Relaxed structures from a DFT study of Ta on Ga's site in GaAlAs2 (P-4m2)

They can include metastable forms and reference structures, such as a clean host or a free molecule. Learned potentials proposed many of the starting structures, and made any amorphous part.

A periodic cell (Al12As24Ga11Ta, charge -1, net moment 3 μB), relaxed in DD-RSH-CAM:
48
Lattice="-4.0142 -8.0284 -5.6691 4.0142 -8.0284 5.6691 -8.0284 4.0142 5.6691" pbc="T T T"
Ta -4.019 -8.022 -5.63
Al -1.998 -10.059 -2.797
Al -6.021 -6.016 -2.821
Al -1.992 -5.986 -2.796
As -1.996 -12.082 -1.425
As -6.011 -8.022 -1.425
As -2 -8.021 -1.44
As -6.039 -4.001 -1.423
As -1.99 -3.974 -1.413
Ga 0.005 -12.071 0.006
Ga -8.025 -8.024 -0.006
Ga -3.996 -8.013 -0.003
Ga -0.005 -8.028 -0.001
Ga -8.053 -4.001 -0.004
Ga -4.015 -3.998 -0.009
Ga 0.011 -3.99 0.016
As -4.005 -10.028 1.402
As -0.004 -10.045 1.392
As -8.042 -6.018 1.426
As -4.016 -6.003 1.42
As -0.009 -6.019 1.402
As -8.043 -1.996 1.425
As -4.009 -2.01 1.432
As 0.017 -14.009 1.509
As 0.009 -2.043 1.508
Al -6.016 -10.048 2.799
Al -2.002 -10.036 2.826
Al -6.028 -6.028 2.827
Al -2.008 -6.031 2.831
Al -6.027 -1.995 2.826
Al -2.007 -2.009 2.857
As -6.005 -12.043 4.182
As -6.03 -8.046 4.216
As -2.002 -8.038 4.237
As 1.995 -8.034 4.184
As -6.033 -4.013 4.222
As -2.03 -4.032 4.242
As -6.022 0.013 4.228
Ga -4.02 -8.029 5.65
Ga 0.032 -8.044 5.649
Ga -4.032 -4.038 5.664
Ga -0.003 -4.025 5.662
As -4.021 -6.036 7.088
As 0.015 -6.039 7.075
As -4.02 -2.016 7.068
Al -6.033 -6.016 8.477
Al -1.993 -6.017 8.474
Al -6.027 -2.022 8.473
